Relaxed structures: R-3c LaAlO3(01-12) on Cm AlGa3N4(010) [wurtzite (11-20)]

2 cells of LaAlO3(01-12) on 1 of AlGa3N4(010), with [2-1-10] along [001]; the film is strained by +2.4% and −3.8% in the plane and +0.7% along its normal. The learned potential PET-MAD placed the film on the substrate, for up to three pairs of terminations. DFT then relaxed up to 6 Å on each side of the interface, with the rest of the substrate held and the rest of the film rigid, and the same atoms of each slab alone.

The interface (32 Al, 36 Ga, 20 La, 48 N and 60 O atoms), relaxed in r2SCAN+rVV10:
196
Lattice="5.4754 0 0 0.0009 10.2742 0 0 0 51.84" pbc="T T F"
N 0.877 0.645 6.734
N 2.756 3.216 6.842
N 0.904 5.853 6.777
N 2.712 8.364 6.79
Ga 1.083 2.449 6.999
Ga 2.538 5.029 6.984
Al 1.093 7.612 7.018
Ga 2.558 10.172 6.987
Ga 5.45 0.002 8.303
N 3.646 0.691 8.343
Al 3.665 2.589 8.335
Ga 5.462 5.155 8.303
N 3.65 5.781 8.345
Ga 3.67 7.72 8.314
N 5.436 3.203 8.353
N 0.036 8.324 8.368
N 0.9 0.633 9.923
N 2.783 3.173 9.942
N 0.909 5.814 9.928
N 2.714 8.336 9.936
Ga 2.737 0.014 9.96
Ga 0.919 2.582 9.961
Ga 2.731 5.136 9.954
Al 0.922 7.716 9.96
N 3.658 0.689 11.517
Al 3.653 2.587 11.517
N 5.441 3.205 11.517
Ga 0.01 5.158 11.517
N 3.652 5.774 11.517
Ga 3.652 7.718 11.517
N 0.042 8.312 11.517
Ga 0.001 10.273 11.517
Ga 2.747 0.021 13.098
N 0.914 0.637 13.098
Ga 0.914 2.581 13.098
N 2.779 3.175 13.098
Ga 2.738 5.136 13.098
N 0.921 5.827 13.098
Al 0.916 7.724 13.098
N 2.704 8.342 13.098
N 3.658 0.689 14.678
Al 3.653 2.587 14.678
N 5.441 3.205 14.678
Ga 0.01 5.158 14.678
N 3.652 5.774 14.678
Ga 3.652 7.718 14.678
N 0.042 8.312 14.678
Ga 0.001 10.273 14.678
Ga 2.747 0.021 16.259
N 0.914 0.637 16.259
Ga 0.914 2.581 16.259
N 2.779 3.175 16.259
Ga 2.738 5.136 16.259
N 0.921 5.827 16.259
Al 0.916 7.724 16.259
N 2.704 8.342 16.259
N 3.658 0.689 17.84
Al 3.653 2.587 17.84
N 5.441 3.205 17.84
Ga 0.01 5.158 17.84
N 3.652 5.774 17.84
Ga 3.652 7.718 17.84
N 0.042 8.312 17.84
Ga 0.001 10.273 17.84
Ga 2.751 0.016 19.42
N 0.921 0.641 19.407
Ga 0.919 2.583 19.415
N 2.781 3.172 19.435
Ga 2.742 5.13 19.422
N 0.927 5.825 19.41
Al 0.923 7.724 19.412
N 2.713 8.338 19.433
Ga 5.468 5.151 20.95
N 3.649 0.674 20.995
Al 3.654 2.578 21.037
N 5.448 3.204 20.989
N 3.638 5.765 21.004
Ga 3.652 7.712 21.034
N 0.043 8.313 20.978
Ga 5.465 10.271 20.951
Ga 2.731 0.007 22.614
N 0.921 0.649 22.553
Ga 0.94 2.584 22.573
N 2.785 3.169 22.642
Ga 2.715 5.122 22.622
N 0.916 5.832 22.559
Al 0.931 7.729 22.559
N 2.709 8.331 22.638
Ga 5.237 5.046 23.841
Ga 5.237 10.174 23.846
N 3.64 0.71 24.125
N 5.462 3.224 24.103
N 0.026 8.35 24.062
N 3.604 5.777 24.172
Ga 3.684 7.656 24.235
Al 3.698 2.538 24.26
O 3.24 2.87 25.951
O 3.212 8.04 26.004
La 0.886 2.8 26.333
La 0.887 7.942 26.331
O 4.994 1.531 27.838
Al 3.555 2.813 27.808
O 4.988 4.086 27.838
O 4.994 6.668 27.842
Al 3.555 7.952 27.833
O 4.993 9.224 27.852
O 2.119 1.504 28.074
O 2.091 4.08 28.08
O 2.115 6.641 28.089
O 2.089 9.218 28.109
Al 0.772 0.237 28.185
Al 0.771 5.374 28.18
La 3.512 0.245 29.783
O 3.697 2.805 29.82
La 3.512 5.377 29.78
O 3.702 7.94 29.825
La 0.771 2.809 29.934
O 0.602 5.366 29.95
La 0.772 7.946 29.934
O 0.602 0.241 29.953
O 2.089 1.583 31.672
O 2.232 4.152 31.667
O 2.089 6.719 31.67
O 2.233 9.29 31.666
Al 0.783 0.235 31.814
Al 3.526 2.8 31.772
Al 0.784 5.372 31.813
Al 3.527 7.936 31.772
O 4.818 1.448 31.891
O 4.962 4.018 31.907
O 4.819 6.585 31.891
O 4.963 9.155 31.907
O 0.945 0.242 33.694
La 3.516 0.227 33.693
La 0.793 2.798 33.696
O 3.364 2.783 33.694
O 0.945 5.379 33.694
La 3.516 5.364 33.693
La 0.793 7.935 33.696
O 3.364 7.92 33.694
O 4.965 1.578 35.497
O 4.821 4.144 35.48
O 4.966 6.715 35.497
O 4.821 9.281 35.48
Al 0.785 0.223 35.597
Al 3.523 2.792 35.597
Al 0.785 5.36 35.597
Al 3.523 7.929 35.597
O 2.224 1.44 35.714
O 2.081 4.007 35.698
O 2.225 6.577 35.714
O 2.082 9.144 35.698
O 0.626 0.204 37.501
La 3.53 0.219 37.502
La 0.778 2.786 37.5
O 3.682 2.801 37.501
O 0.626 5.342 37.501
La 3.53 5.356 37.502
La 0.779 7.923 37.5
O 3.683 7.938 37.501
O 2.083 1.566 39.287
O 2.228 4.137 39.304
O 2.084 6.703 39.287
O 2.228 9.274 39.304
Al 0.785 0.214 39.404
Al 3.523 2.782 39.404
Al 0.785 5.351 39.404
Al 3.523 7.919 39.404
O 4.819 1.428 39.505
O 4.962 3.999 39.521
O 4.819 6.566 39.505
O 4.963 9.136 39.521
O 0.976 0.219 41.236
O 0.976 5.356 41.236
La 0.803 2.778 41.267
La 0.803 7.915 41.267
La 3.539 0.208 41.395
O 3.348 2.774 41.368
La 3.539 5.345 41.395
O 3.348 7.911 41.368
Al 0.816 0.21 43.002
Al 0.816 5.347 43.002
O 4.974 1.506 43.099
O 4.945 4.08 43.099
O 4.975 6.643 43.099
O 4.945 9.217 43.099
O 2.05 1.489 43.366
Al 3.423 2.776 43.379
O 2.016 4.03 43.354
O 2.051 6.626 43.366
Al 3.424 7.913 43.379
O 2.016 9.168 43.354
La 0.491 2.779 44.875
La 0.491 7.916 44.875
O 3.864 2.784 45.156
O 3.864 7.921 45.156

The strained slab of R-3c LaAlO3(01-12) alone (20 Al, 20 La and 60 O atoms), relaxed in r2SCAN+rVV10:
100
Lattice="5.4754 0 0 0.0009 10.2742 0 0 0 33.6" pbc="T T F"
O 3.141 2.785 7.229
O 3.142 7.922 7.229
La 1.014 2.788 7.519
La 1.015 7.925 7.519
O 5.022 1.526 9.016
Al 3.596 2.79 8.995
O 5.005 4.071 9.004
O 5.023 6.663 9.016
Al 3.597 7.927 8.995
O 5.005 9.208 9.004
O 2.097 1.49 9.299
O 2.082 4.07 9.298
O 2.098 6.627 9.299
O 2.083 9.207 9.298
Al 0.757 0.219 9.383
Al 0.757 5.356 9.383
La 3.502 0.223 10.985
O 3.711 2.788 11.011
La 3.502 5.36 10.986
O 3.711 7.925 11.012
La 0.768 2.791 11.122
La 0.768 7.928 11.122
O 0.578 0.211 11.151
O 0.578 5.348 11.151
O 2.085 1.563 12.862
O 2.227 4.134 12.861
O 2.085 6.7 12.862
O 2.228 9.271 12.861
Al 0.774 0.216 13.01
Al 3.523 2.781 12.968
Al 0.774 5.353 13.01
Al 3.524 7.918 12.968
O 4.811 1.43 13.089
O 4.955 4 13.105
O 4.811 6.567 13.089
O 4.955 9.137 13.105
O 0.937 0.224 14.892
La 3.508 0.209 14.891
La 0.785 2.78 14.894
O 3.356 2.765 14.892
La 3.509 5.346 14.891
O 0.937 5.361 14.892
La 0.786 7.917 14.894
O 3.357 7.902 14.892
O 4.958 1.56 16.695
O 4.814 4.126 16.679
O 4.958 6.697 16.695
O 4.814 9.263 16.679
Al 0.777 0.205 16.796
Al 3.515 2.774 16.796
Al 0.778 5.342 16.796
Al 3.516 7.911 16.796
O 2.217 1.422 16.912
O 2.074 3.989 16.896
O 2.217 6.559 16.912
O 2.074 9.126 16.896
O 0.618 0.186 18.699
La 3.523 0.201 18.701
La 0.771 2.768 18.698
O 3.675 2.783 18.699
O 0.619 5.324 18.699
La 3.523 5.338 18.701
La 0.771 7.905 18.698
O 3.675 7.92 18.699
O 2.076 1.548 20.485
O 2.22 4.119 20.502
O 2.076 6.685 20.485
O 2.221 9.256 20.502
Al 0.777 0.196 20.602
Al 3.515 2.764 20.602
Al 0.778 5.333 20.602
Al 3.516 7.901 20.602
O 4.811 1.41 20.703
O 4.955 3.981 20.719
O 4.811 6.548 20.703
O 4.955 9.118 20.719
O 0.968 0.201 22.434
O 0.969 5.338 22.434
La 0.795 2.76 22.466
La 0.796 7.897 22.466
La 3.531 0.19 22.593
O 3.34 2.756 22.566
La 3.532 5.327 22.593
O 3.341 7.893 22.566
Al 0.808 0.192 24.2
Al 0.809 5.329 24.2
O 4.967 1.488 24.297
O 4.937 4.062 24.297
O 4.967 6.625 24.297
O 4.938 9.199 24.297
O 2.043 1.471 24.564
Al 3.416 2.758 24.578
O 2.008 4.012 24.553
O 2.043 6.608 24.564
Al 3.416 7.895 24.578
O 2.009 9.149 24.553
La 0.483 2.761 26.074
La 0.484 7.898 26.074
O 3.856 2.766 26.354
O 3.857 7.904 26.354
